Relaxed structures: Ge/Si0.0625Ge0.9375 on Ge(110)

Each layer is strained to the substrate's lattice, and an alloy is one quasirandom cell.

A superlattice of the two layers (Ge124Si4), relaxed in r2SCAN:
128
Lattice="7.9903 0 0 0 11.3 0 0 0 31.904" pbc="T T T"
Ge 3.995 0 1.002
Ge 1.998 4.24 1
Ge 5.992 4.239 0.992
Ge 0.002 5.654 0.996
Ge 3.993 5.657 0.993
Ge 1.998 9.887 0.99
Ge 5.992 9.887 1
Ge 0 11.298 0.996
Ge 0 1.415 2.992
Ge 3.996 1.415 2.996
Ge 1.998 2.827 2.996
Ge 5.992 2.83 2.994
Ge -0.001 7.062 2.995
Ge 3.996 7.063 2.994
Ge 1.997 8.474 2.989
Ge 5.993 8.476 2.996
Ge 0 0.002 4.99
Ge 3.996 0.001 4.992
Ge 1.997 4.239 4.994
Ge 5.993 4.239 4.993
Ge 0 5.651 4.993
Ge 3.995 5.651 4.993
Ge 1.998 9.888 4.988
Ge 5.993 9.888 4.993
Ge 0 1.413 6.99
Ge 3.995 1.413 6.99
Ge 1.998 2.826 6.991
Ge 5.993 2.826 6.99
Ge 0 7.064 6.99
Ge 3.995 7.064 6.99
Ge 1.997 8.477 6.988
Ge 5.993 8.476 6.99
Ge 0 0.002 8.99
Ge 3.995 0.001 8.988
Ge 1.997 4.238 8.988
Ge 5.993 4.238 8.988
Ge 0 5.651 8.988
Ge 3.995 5.652 8.988
Ge 1.997 9.888 8.988
Ge 5.993 9.888 8.988
Ge 0 1.413 10.991
Ge 3.995 1.413 10.986
Ge 1.998 2.827 10.986
Ge 5.992 2.827 10.987
Ge 0 7.064 10.986
Ge 3.995 7.064 10.986
Ge 1.997 8.477 10.988
Ge 5.993 8.477 10.986
Ge 0 0 12.992
Ge 3.995 0.001 12.984
Ge 1.998 4.24 12.983
Ge 5.992 4.24 12.984
Ge 0 5.652 12.983
Ge 3.995 5.655 12.986
Ge 1.998 9.887 12.99
Ge 5.992 9.887 12.985
Ge -0.001 1.415 14.99
Ge 3.996 1.415 14.98
Ge 1.997 2.826 14.979
Ge 5.993 2.829 14.982
Ge -0.001 7.062 14.982
Ge 3.996 7.061 14.991
Ge 1.996 8.477 14.993
Ge 5.995 8.478 14.986
Ge 0 0.025 17.009
Ge 3.995 -0.001 16.974
Ge 1.992 4.229 16.98
Ge 5.998 4.23 16.988
Ge 3.992 5.641 16.987
Ge 0.003 5.652 16.979
Ge 1.992 9.896 16.99
Ge 5.998 9.897 16.98
Si 0.005 1.404 18.977
Ge 3.99 1.405 18.971
Ge 1.968 2.797 18.966
Ge 6.021 2.788 18.974
Ge 0.006 7.071 18.972
Ge 3.989 7.07 18.973
Ge 1.998 8.499 19.003
Ge 5.992 8.473 18.967
Ge 0.029 11.296 20.933
Ge 1.993 4.23 20.951
Ge 5.997 4.229 20.952
Ge 0 5.648 20.956
Ge 3.995 5.64 20.952
Si 1.993 9.894 20.959
Ge 5.998 9.895 20.953
Ge 3.966 11.273 20.957
Ge 0.005 1.406 22.944
Ge 3.99 1.406 22.942
Ge 1.997 2.823 22.947
Ge 5.994 2.815 22.943
Ge 0.005 7.07 22.943
Ge 3.99 7.069 22.943
Ge 1.993 8.503 22.922
Ge 5.997 8.48 22.946
Ge 1.993 4.231 24.942
Ge 5.998 4.231 24.942
Ge 3.991 5.647 24.941
Ge 0.005 5.655 24.937
Ge 1.993 9.895 24.942
Ge 5.998 9.895 24.942
Ge 3.994 11.298 24.938
Ge 0.001 0.022 24.965
Si 0.004 1.406 26.93
Ge 3.991 1.407 26.933
Ge 1.969 2.799 26.928
Ge 6.021 2.792 26.932
Ge 0.005 7.07 26.932
Ge 3.99 7.068 26.932
Ge 5.992 8.473 26.929
Ge 1.998 8.497 26.955
Ge 0.029 -0.001 28.884
Ge 1.992 4.229 28.915
Ge 5.998 4.228 28.914
Ge 0 5.647 28.919
Ge 3.995 5.638 28.912
Si 1.993 9.896 28.909
Ge 5.998 9.896 28.913
Ge 3.967 11.274 28.918
Ge 0.005 1.404 30.898
Ge 3.99 1.404 30.907
Ge 1.997 2.823 30.913
Ge 5.993 2.813 30.905
Ge 0.006 7.071 30.905
Ge 3.99 7.071 30.897
Ge 1.995 8.502 30.871
Ge 5.995 8.478 30.905
